Relaxed structures from a DFT study of an ordered monolayer of the thiol C4H10S (R-SH → RS* + ½ H2, R = butyl) on bare Pt(111)

They can include metastable forms, forms that only their symmetry keeps from distorting, and reference structures, such as a clean host or a free molecule. Many lattices were held, and may come from another functional. Learned potentials proposed many of the starting structures, and made any amorphous part.

A slab (4 C, 9 H, 12 Pt and 1 S atoms), relaxed in rev-vdW-DF2 with the first 6 atoms held:
26
Lattice="-4.1634 2.4037 0 0 -4.8075 0 0 0 30" pbc="T T F"
Pt 0 -3.205 1
Pt -1.388 -0.801 1
Pt -2.776 1.603 1
Pt -2.776 -1.603 3.266
Pt 0 -1.603 3.266
Pt -1.388 0.801 3.266
Pt -1.388 -2.384 5.539
Pt -4.123 -2.367 5.574
Pt -2.817 0.039 5.576
Pt -1.39 -0.612 7.748
Pt -2.818 -2.971 7.983
Pt -4.131 -0.575 7.978
S -1.389 -3.245 9.791
H -2.169 -1.094 10.603
H -0.387 -1.215 10.657
C -1.327 -1.743 10.885
H -0.141 -3.93 12.189
C -1.401 -2.184 12.343
H -2.338 -2.747 12.516
H -3.443 -0.046 12.62
C -0.21 -3.018 12.809
H -1.473 -1.272 12.968
C -0.306 -3.395 14.287
H -1.243 -3.94 14.495
H -3.632 -1.634 14.602
H -0.299 -2.497 14.927

A slab (4 C, 9 H, 12 Pt and 1 S atoms), relaxed in rev-vdW-DF2 with the first 6 atoms held:
26
Lattice="-4.1634 2.4037 0 0 -4.8075 0 0 0 30" pbc="T T F"
Pt 0 -3.205 1
Pt -1.388 -0.801 1
Pt -2.776 1.603 1
Pt -2.776 -1.603 3.266
Pt 0 -1.603 3.266
Pt -1.388 0.801 3.266
Pt -2.773 0.011 5.538
Pt -0.04 -4.778 5.576
Pt -1.344 -2.375 5.575
Pt -2.772 -3.04 7.742
Pt -0.039 -2.994 7.982
Pt -1.344 -0.589 7.986
S -2.777 -0.914 9.769
H -2.859 1.447 10.41
C -2.829 0.494 10.955
H -0.719 -4.147 11.36
H -3.79 0.367 11.486
C -1.645 0.406 11.909
H -1.516 -0.638 12.252
H -1.883 -2.45 12.802
C -1.811 -3.5 13.134
H -2.774 1.082 13.627
H -3.856 -1.072 13.665
C -0.671 -3.661 14.139
H -0.651 0.122 14.545
H -0.773 -2.967 14.988

A slab (4 C, 9 H, 12 Pt and 1 S atoms), relaxed in rev-vdW-DF2 with the first 6 atoms held:
26
Lattice="-4.1634 2.4037 0 0 -4.8075 0 0 0 30" pbc="T T F"
Pt 0 -3.205 1
Pt -1.388 -0.801 1
Pt -2.776 1.603 1
Pt -2.776 -1.603 3.266
Pt 0 -1.603 3.266
Pt -1.388 0.801 3.266
Pt -2.758 -0.008 5.539
Pt -1.374 -2.457 5.576
Pt -4.112 -2.386 5.572
Pt -1.234 -0.886 7.745
Pt -2.574 -3.279 7.977
Pt -3.989 -0.942 7.983
S -3.512 0.422 9.793
H -1.199 -0.008 10.413
H -2.279 -1.35 10.886
C -2.168 -0.253 10.873
H -2.277 -3.343 12.182
C -2.304 0.36 12.263
H -3.289 0.102 12.695
H -0.212 -4.646 12.756
H -1.204 -1.213 13.249
C -1.188 -0.108 13.199
H -1.219 -3.234 14.592
C -1.298 0.473 14.607
H -2.264 0.216 15.073
H -0.499 0.09 15.262

A slab (8 C, 18 H, 28 Pt and 2 S atoms), relaxed in rev-vdW-DF2 with the first 14 atoms held:
56
Lattice="-9.7146 -2.4037 0 0 -4.8075 0 0 0 30" pbc="T T F"
Pt -6.939 -5.609 1
Pt -4.163 -5.609 1
Pt -8.327 -3.205 1
Pt -5.551 -3.205 1
Pt -2.776 -3.205 1
Pt 0 -3.205 1
Pt -1.388 -0.801 1
Pt -8.327 -6.41 3.266
Pt -6.939 -4.006 3.266
Pt -4.163 -4.006 3.266
Pt -1.388 -4.006 3.266
Pt -5.551 -1.603 3.266
Pt -2.776 -1.603 3.266
Pt 0 -1.603 3.266
Pt -2.75 -4.841 5.54
Pt -6.939 -2.391 5.537
Pt -4.181 -2.418 5.514
Pt -1.373 -2.398 5.546
Pt -8.318 -4.843 5.587
Pt -5.582 -4.767 5.583
Pt -0.02 -4.777 5.59
Pt -4.202 -5.64 7.758
Pt -2.872 -3.259 7.784
Pt -8.391 -3.245 7.752
Pt -7.035 -5.627 7.987
Pt -5.594 -3.271 7.963
Pt -0.078 -3.29 8
Pt -1.492 -0.836 7.972
S -1.012 -2.178 9.798
S -6.36 -2.083 9.801
H -4.365 -5.495 10.102
H -8.71 -3.294 10.274
C -5.061 -6.026 10.782
C -9.468 -3.798 10.894
H -3.774 -2.922 11.055
H -8.27 -5.557 11.222
H -5.615 -5.262 11.357
H -0.315 -0.621 11.451
C -4.319 -2.193 11.684
C -8.852 -4.834 11.824
H -2.626 -0.891 11.97
H -9.647 -5.413 12.329
H -5.036 -2.77 12.3
H -7.153 -3.618 12.364
C -3.336 -1.459 12.6
C -7.953 -4.182 12.879
H -2.073 -3.199 12.938
H -3.881 -5.516 13.202
H -6.746 -5.951 13.314
H -8.537 -3.431 13.443
C -2.578 -2.412 13.522
C -7.346 -5.196 13.848
H -1.816 -1.884 14.117
H -3.265 -2.912 14.225
H -8.134 -5.735 14.401
H -6.694 -4.707 14.589

A slab (8 C, 18 H, 28 Pt and 2 S atoms), relaxed in rev-vdW-DF2 with the first 14 atoms held:
56
Lattice="-9.7146 -2.4037 0 0 -4.8075 0 0 0 30" pbc="T T F"
Pt -6.939 -5.609 1
Pt -4.163 -5.609 1
Pt -8.327 -3.205 1
Pt -5.551 -3.205 1
Pt -2.776 -3.205 1
Pt 0 -3.205 1
Pt -1.388 -0.801 1
Pt -8.327 -6.41 3.266
Pt -6.939 -4.006 3.266
Pt -4.163 -4.006 3.266
Pt -1.388 -4.006 3.266
Pt -5.551 -1.603 3.266
Pt -2.776 -1.603 3.266
Pt 0 -1.603 3.266
Pt -9.696 -7.181 5.503
Pt -5.586 -4.78 5.543
Pt -2.797 -4.795 5.5
Pt -1.39 -2.402 5.523
Pt -8.343 -4.806 5.628
Pt -6.912 -2.353 5.601
Pt -4.169 -2.431 5.626
Pt -1.384 -0.742 7.707
Pt -4.137 -5.567 7.79
Pt -8.351 -3.098 7.807
Pt -2.798 -3.146 7.927
Pt -6.937 -5.574 8.011
Pt -9.681 -5.494 7.974
Pt -5.531 -3.147 8.002
S -6.033 -4.463 9.823
S -1.406 -3.368 9.776
H -2.2 -1.118 10.211
H -8.137 -3.298 10.271
C -1.589 -1.829 10.787
C -7.288 -3.636 10.896
H -0.579 -1.407 10.903
H -6.77 -2.74 11.281
H -3.746 -3.541 11.411
H -4.264 -1.855 11.418
H -8.359 -5.373 11.605
C -7.707 -4.58 12.018
C -3.699 -2.608 12.002
C -2.243 -2.155 12.125
H -6.812 -5.093 12.424
H -1.655 -2.925 12.661
H -2.193 -1.239 12.749
H -9.314 -3.334 12.775
C -8.416 -3.848 13.163
H -5.385 -3.182 13.275
C -4.349 -2.822 13.368
H -7.755 -3.049 13.545
H -9.455 -5.599 13.952
H -3.791 -3.566 13.961
H -4.371 -1.885 13.95
C -8.802 -4.785 14.307
H -7.908 -5.249 14.754
H -9.337 -4.249 15.105

A slab (8 C, 18 H, 28 Pt and 2 S atoms), relaxed in rev-vdW-DF2 with the first 14 atoms held:
56
Lattice="-9.7146 -2.4037 0 0 -4.8075 0 0 0 30" pbc="T T F"
Pt -6.939 -5.609 1
Pt -4.163 -5.609 1
Pt -8.327 -3.205 1
Pt -5.551 -3.205 1
Pt -2.776 -3.205 1
Pt 0 -3.205 1
Pt -1.388 -0.801 1
Pt -8.327 -6.41 3.266
Pt -6.939 -4.006 3.266
Pt -4.163 -4.006 3.266
Pt -1.388 -4.006 3.266
Pt -5.551 -1.603 3.266
Pt -2.776 -1.603 3.266
Pt 0 -1.603 3.266
Pt -8.282 -4.826 5.549
Pt -2.803 -4.809 5.514
Pt -6.931 -2.39 5.548
Pt -1.389 -2.409 5.496
Pt -0.027 -0.027 5.548
Pt -4.211 -2.367 5.568
Pt -5.54 -4.768 5.724
Pt -2.785 -3.172 7.722
Pt -8.38 -3.211 7.802
Pt -0.021 -3.188 7.809
Pt -1.347 -0.774 7.863
Pt -7.031 -5.577 8.006
Pt -4.188 -5.491 7.986
Pt -5.582 -3.155 8.069
S -2.675 -1.116 9.714
S -6.723 -2.136 9.834
H -1.893 -3.67 10.256
H -5.182 -5.212 10.629
C -2.148 -4.557 10.854
H -0.226 -0.717 10.938
C -5.848 -5.934 11.122
H -3.01 -4.322 11.502
H -6.68 -5.377 11.592
H -4.246 -2.465 11.642
C -0.95 -0.267 11.644
H -9.566 -5.625 11.711
C -5.134 -2.019 12.127
H -1.271 -1.072 12.33
C -0.237 -3.97 12.429
H -5.79 -2.861 12.42
H -8.096 -2.679 12.629
H -4.071 -5.205 13.099
H -0.956 -3.441 13.082
C -8.806 -6.937 13.27
C -4.714 -1.249 13.384
H -8.252 -6.141 13.793
H -5.611 -5.614 13.855
H -9.182 -2.834 14.031
H -3.061 -2.555 13.953
C -3.977 -2.127 14.395
H -4.61 -2.967 14.727
H -3.682 -1.554 15.287

A slab (4 C, 9 H, 16 Pt and 1 S atoms), relaxed in rev-vdW-DF2 with the first 8 atoms held:
30
Lattice="2.7756 4.8075 0 -2.7756 4.8075 0 0 0 30" pbc="T T F"
Pt 0 1.603 1
Pt -1.388 4.006 1
Pt 1.388 4.006 1
Pt 0 6.41 1
Pt 0 3.205 3.266
Pt -1.388 5.609 3.266
Pt 1.388 5.609 3.266
Pt 0 8.012 3.266
Pt -1.34 2.385 5.521
Pt 0.04 4.773 5.522
Pt -1.35 7.188 5.561
Pt -2.77 4.805 5.655
Pt -1.244 3.919 7.817
Pt 0.166 6.308 7.782
Pt 0.152 1.471 7.998
Pt 1.579 3.929 7.99
S 0.6 2.867 9.797
H -0.29 6.185 10.25
H 0.572 8.482 10.71
C -0.875 6.899 10.861
C 0.019 7.948 11.507
H -1.45 6.33 11.614
H 1.609 6.558 11.949
H 2.179 3.896 12.033
H -0.275 4.082 12.38
C 1.006 7.311 12.491
C -0.852 3.537 13.145
H 0.447 6.758 13.27
H -1.436 4.278 13.717
H -0.139 3.065 13.839

A slab (4 C, 9 H, 16 Pt and 1 S atoms), relaxed in rev-vdW-DF2 with the first 8 atoms held:
30
Lattice="2.7756 4.8075 0 -2.7756 4.8075 0 0 0 30" pbc="T T F"
Pt 0 1.603 1
Pt -1.388 4.006 1
Pt 1.388 4.006 1
Pt 0 6.41 1
Pt 0 3.205 3.266
Pt -1.388 5.609 3.266
Pt 1.388 5.609 3.266
Pt 0 8.012 3.266
Pt 0.004 0.026 5.53
Pt -0.008 4.833 5.528
Pt 1.386 2.423 5.552
Pt 1.386 7.186 5.634
Pt -1.391 4.093 7.797
Pt 1.387 4.126 7.798
Pt -0.03 1.716 7.989
Pt 0.025 6.515 7.984
S -1.382 6.681 9.809
H -1.725 4.297 10.244
H 0.694 4.701 10.706
C -1.402 5.161 10.856
C -0.045 4.916 11.503
H -2.183 5.371 11.611
H -0.458 2.847 11.96
H 0.3 5.83 12.023
H -0.765 8.046 12.383
C -0.103 3.75 12.495
C 1.251 3.474 13.148
H -0.859 3.966 13.273
H 1.604 4.353 13.712
H 1.2 2.625 13.849

A slab (4 C, 9 H, 16 Pt and 1 S atoms), relaxed in rev-vdW-DF2 with the first 8 atoms held:
30
Lattice="-5.5512 0 0 0 -4.8075 0 0 0 30" pbc="T T F"
Pt -2.776 -3.205 1
Pt 0 -3.205 1
Pt -4.163 -0.801 1
Pt -1.388 -0.801 1
Pt -4.163 -4.006 3.266
Pt -1.388 -4.006 3.266
Pt -2.776 -1.603 3.266
Pt 0 -1.603 3.266
Pt -0.014 -4.805 5.53
Pt -4.171 -2.419 5.535
Pt -2.771 -0.002 5.524
Pt -1.392 -2.44 5.672
Pt -4.174 -0.76 7.744
Pt -1.401 -0.704 7.866
Pt -2.758 -3.131 7.965
Pt -0.058 -3.087 8.006
S -4.168 -3.557 9.744
H -3.892 -1.25 10.502
C -3.843 -2.23 10.996
H -1.685 -2.24 10.954
H -2.307 -4.607 11.352
C -2.494 -2.484 11.671
H -4.677 -2.312 11.713
C -2.313 -3.906 12.203
H -0.144 -4.035 12.349
H -2.412 -1.773 12.511
H -3.188 -4.175 12.827
C -1.026 -4.093 13.006
H -0.996 -0.27 13.499
H -0.921 -3.326 13.792
